Relaxed surfaces of Pt3Sc2Ti11B24Mo8 (Pmmm)

Miller indices refer to the conventional cell with roughly a = 3.1 Å, b = 3.2 Å, c = 51.3 Å. A slab's termination, or an adsorbate's site, needn't be the most stable one. Unless it was free, the lattice is the bulk crystal's, which may come from another functional.

A (001) slab (48 B, 16 Mo, 6 Pt, 4 Sc and 22 Ti atoms), relaxed in r2SCAN:
96
Lattice="4.4198 0 0 0.18 4.4161 0 0 0 66.1897" pbc="T T F"
Pt 0 0 7.68
Sc 2.21 0 9.206
Sc 0.09 2.208 9.206
Pt 2.3 2.208 10.908
Pt 0 0 11.133
Ti 2.21 0 12.654
Ti 0.09 2.208 12.654
B 2.3 2.208 13.435
B 0 0 13.48
B 3.358 1.106 14.332
B 1.242 3.31 14.332
Ti 1.148 1.102 15.2
Ti 3.452 3.314 15.2
B 3.359 1.105 16.091
B 1.241 3.311 16.091
B 0 0 16.959
B 2.3 2.208 16.96
Ti 2.21 0 17.841
Ti 0.09 2.208 17.841
B 0 0 18.709
B 2.3 2.208 18.709
B 3.36 1.104 19.659
B 1.24 3.312 19.659
Mo 1.15 1.104 20.381
Mo 3.45 3.312 20.381
Ti 3.36 1.104 22.129
Ti 1.24 3.312 22.129
B 1.15 1.104 22.863
B 3.45 3.312 22.863
B 2.21 0 23.863
B 0.09 2.208 23.863
Mo 0 0 24.582
Mo 2.3 2.208 24.582
Ti 2.21 0 26.334
Ti 0.09 2.208 26.334
B 0 0 27.065
B 2.3 2.208 27.064
B 3.36 1.104 28.049
B 1.24 3.312 28.049
Mo 1.15 1.104 28.792
Mo 3.45 3.312 28.792
Mo 3.36 1.104 30.54
Mo 1.24 3.312 30.54
B 1.15 1.104 31.291
B 3.45 3.312 31.291
B 2.21 0 32.218
B 0.09 2.208 32.218
Ti 0 0 33.095
Ti 2.3 2.208 33.095
B 2.21 0 33.971
B 0.09 2.208 33.971
B 1.15 1.104 34.898
B 3.45 3.312 34.898
Mo 3.36 1.104 35.65
Mo 1.24 3.312 35.65
Mo 1.15 1.104 37.397
Mo 3.45 3.312 37.397
B 3.36 1.104 38.14
B 1.24 3.312 38.14
B 0 0 39.125
B 2.3 2.208 39.125
Ti 2.21 0 39.855
Ti 0.09 2.208 39.855
Mo 0 0 41.607
Mo 2.3 2.208 41.607
B 2.21 0 42.327
B 0.09 2.208 42.327
B 1.15 1.104 43.327
B 3.45 3.312 43.327
Ti 3.36 1.104 44.061
Ti 1.24 3.312 44.061
Mo 1.15 1.104 45.808
Mo 3.45 3.312 45.808
B 3.36 1.104 46.531
B 1.24 3.312 46.531
B 0 0 47.481
B 2.3 2.208 47.481
Ti 2.21 0 48.349
Ti 0.09 2.208 48.349
B 0 0 49.23
B 2.3 2.208 49.231
B 3.361 1.103 50.099
B 1.239 3.313 50.099
Ti 1.152 1.106 50.989
Ti 3.448 3.31 50.989
B 3.362 1.102 51.858
B 1.238 3.314 51.858
B 2.3 2.208 52.71
B 0 0 52.755
Ti 2.21 0 53.536
Ti 0.09 2.208 53.536
Pt 2.3 2.208 55.057
Pt 0 0 55.282
Sc 2.21 0 56.983
Sc 0.09 2.208 56.983
Pt 2.3 2.208 58.509

A (001) slab with Pt beyond the crystal's formula (24 B, 8 Mo, 4 Pt, 2 Sc and 11 Ti atoms), relaxed in r2SCAN:
49
Lattice="3.061 0 0 0 3.1883 0 0 0 66.1897" pbc="T T F"
Pt 0 0 7.49
Sc 1.53 1.594 9.052
Pt 0 0 11.056
Ti 1.53 1.594 12.641
B 0 0 13.468
B 1.53 0 14.336
Ti 0 1.594 15.206
B 1.53 0 16.095
B 0 0 16.963
Ti 1.53 1.594 17.847
B 0 0 18.713
B 1.53 0 19.663
Mo 0 1.594 20.385
Ti 1.53 0 22.131
B 0 1.594 22.866
B 1.53 1.594 23.865
Mo 0 0 24.585
Ti 1.53 1.594 26.336
B 0 0 27.066
B 1.53 0 28.051
Mo 0 1.594 28.794
Mo 1.53 0 30.539
B 0 1.594 31.292
B 1.53 1.594 32.219
Ti 0 0 33.095
B 1.53 1.594 33.971
B 0 1.594 34.898
Mo 1.53 0 35.65
Mo 0 1.594 37.396
B 1.53 0 38.139
B 0 0 39.124
Ti 1.53 1.594 39.854
Mo 0 0 41.604
B 1.53 1.594 42.325
B 0 1.594 43.324
Ti 1.53 0 44.059
Mo 0 1.594 45.804
B 1.53 0 46.527
B 0 0 47.477
Ti 1.53 1.594 48.342
B 0 0 49.227
B 1.53 0 50.095
Ti 0 1.594 50.984
B 1.53 0 51.854
B 0 0 52.721
Ti 1.53 1.594 53.549
Pt 0 0 55.134
Sc 1.53 1.594 57.138
Pt 0 0 58.7

A (001) slab with Pt3Sc2 beyond the crystal's formula (24 B, 8 Mo, 6 Pt, 4 Sc and 11 Ti atoms), relaxed in r2SCAN:
53
Lattice="3.061 0 0 0 3.1883 0 0 0 73.3858" pbc="T T F"
Pt 0 0 7.746
Sc 1.53 1.594 9.245
Pt 0 0 11.116
Sc 1.53 1.594 12.833
Pt 0 0 14.647
Ti 1.53 1.594 16.263
B 0 0 17.059
B 1.53 0 17.935
Ti 0 1.594 18.803
B 1.53 0 19.693
B 0 0 20.561
Ti 1.53 1.594 21.442
B 0 0 22.31
B 1.53 0 23.261
Mo 0 1.594 23.981
Ti 1.53 0 25.727
B 0 1.594 26.461
B 1.53 1.594 27.461
Mo 0 0 28.181
Ti 1.53 1.594 29.932
B 0 0 30.663
B 1.53 0 31.647
Mo 0 1.594 32.391
Mo 1.53 0 34.137
B 0 1.594 34.889
B 1.53 1.594 35.817
Ti 0 0 36.693
B 1.53 1.594 37.569
B 0 1.594 38.497
Mo 1.53 0 39.249
Mo 0 1.594 40.995
B 1.53 0 41.738
B 0 0 42.723
Ti 1.53 1.594 43.454
Mo 0 0 45.204
B 1.53 1.594 45.924
B 0 1.594 46.924
Ti 1.53 0 47.658
Mo 0 1.594 49.405
B 1.53 0 50.125
B 0 0 51.076
Ti 1.53 1.594 51.944
B 0 0 52.825
B 1.53 0 53.693
Ti 0 1.594 54.582
B 1.53 0 55.451
B 0 0 56.327
Ti 1.53 1.594 57.122
Pt 0 0 58.739
Sc 1.53 1.594 60.552
Pt 0 0 62.27
Sc 1.53 1.594 64.141
Pt 0 0 65.64

A (001) slab with Pt2Sc2 beyond the crystal's formula (48 B, 16 Mo, 8 Pt, 6 Sc and 22 Ti atoms), relaxed in r2SCAN:
100
Lattice="4.4198 0 0 0.18 4.4161 0 0 0 69.765" pbc="T T F"
Sc 2.21 0 7.825
Pt 0 0 9.306
Pt 2.3 2.208 9.306
Sc 0.09 2.208 10.933
Sc 2.21 0 11.076
Pt 0 0 12.832
Pt 2.3 2.208 12.832
Ti 0.09 2.208 14.448
Ti 2.21 0 14.46
B 0 0 15.247
B 2.3 2.208 15.247
B 3.361 1.105 16.123
B 1.239 3.311 16.123
Ti 1.15 1.104 16.993
Ti 3.45 3.312 16.993
B 3.36 1.104 17.883
B 1.24 3.312 17.883
B 0 0 18.751
B 2.3 2.208 18.751
Ti 2.21 0 19.63
Ti 0.09 2.208 19.63
B 0 0 20.5
B 2.3 2.208 20.5
B 3.36 1.104 21.45
B 1.24 3.312 21.45
Mo 1.15 1.104 22.171
Mo 3.45 3.312 22.171
Ti 3.36 1.104 23.918
Ti 1.24 3.312 23.918
B 1.15 1.104 24.652
B 3.45 3.312 24.652
B 2.21 0 25.652
B 0.09 2.208 25.652
Mo 0 0 26.372
Mo 2.3 2.208 26.372
Ti 2.21 0 28.123
Ti 0.09 2.208 28.123
B 0 0 28.853
B 2.3 2.208 28.853
B 3.36 1.104 29.838
B 1.24 3.312 29.838
Mo 1.15 1.104 30.581
Mo 3.45 3.312 30.581
Mo 3.36 1.104 32.329
Mo 1.24 3.312 32.329
B 1.15 1.104 33.079
B 3.45 3.312 33.079
B 2.21 0 34.006
B 0.09 2.208 34.006
Ti 0 0 34.882
Ti 2.3 2.208 34.882
B 2.21 0 35.759
B 0.09 2.208 35.759
B 1.15 1.104 36.686
B 3.45 3.312 36.686
Mo 3.36 1.104 37.436
Mo 1.24 3.312 37.436
Mo 1.15 1.104 39.184
Mo 3.45 3.312 39.184
B 3.36 1.104 39.927
B 1.24 3.312 39.927
B 0 0 40.912
B 2.3 2.208 40.912
Ti 2.21 0 41.641
Ti 0.09 2.208 41.642
Mo 0 0 43.393
Mo 2.3 2.208 43.393
B 2.21 0 44.113
B 0.09 2.208 44.113
B 1.15 1.104 45.113
B 3.45 3.312 45.113
Ti 3.36 1.104 45.847
Ti 1.24 3.312 45.847
Mo 1.15 1.104 47.594
Mo 3.45 3.312 47.594
B 3.36 1.104 48.315
B 1.24 3.312 48.315
B 0 0 49.265
B 2.3 2.208 49.265
Ti 2.21 0 50.135
Ti 0.09 2.208 50.135
B 0 0 51.014
B 2.3 2.208 51.014
B 3.359 1.104 51.882
B 1.24 3.312 51.882
Ti 1.15 1.104 52.772
Ti 3.45 3.312 52.772
B 3.359 1.103 53.642
B 1.241 3.313 53.642
B 0 0 54.518
B 2.3 2.208 54.518
Ti 2.21 0 55.317
Ti 0.09 2.208 55.305
Pt 0 0 56.933
Pt 2.3 2.208 56.933
Sc 0.09 2.208 58.689
Sc 2.21 0 58.832
Pt 0 0 60.458
Pt 2.3 2.208 60.458
Sc 0.09 2.208 61.94
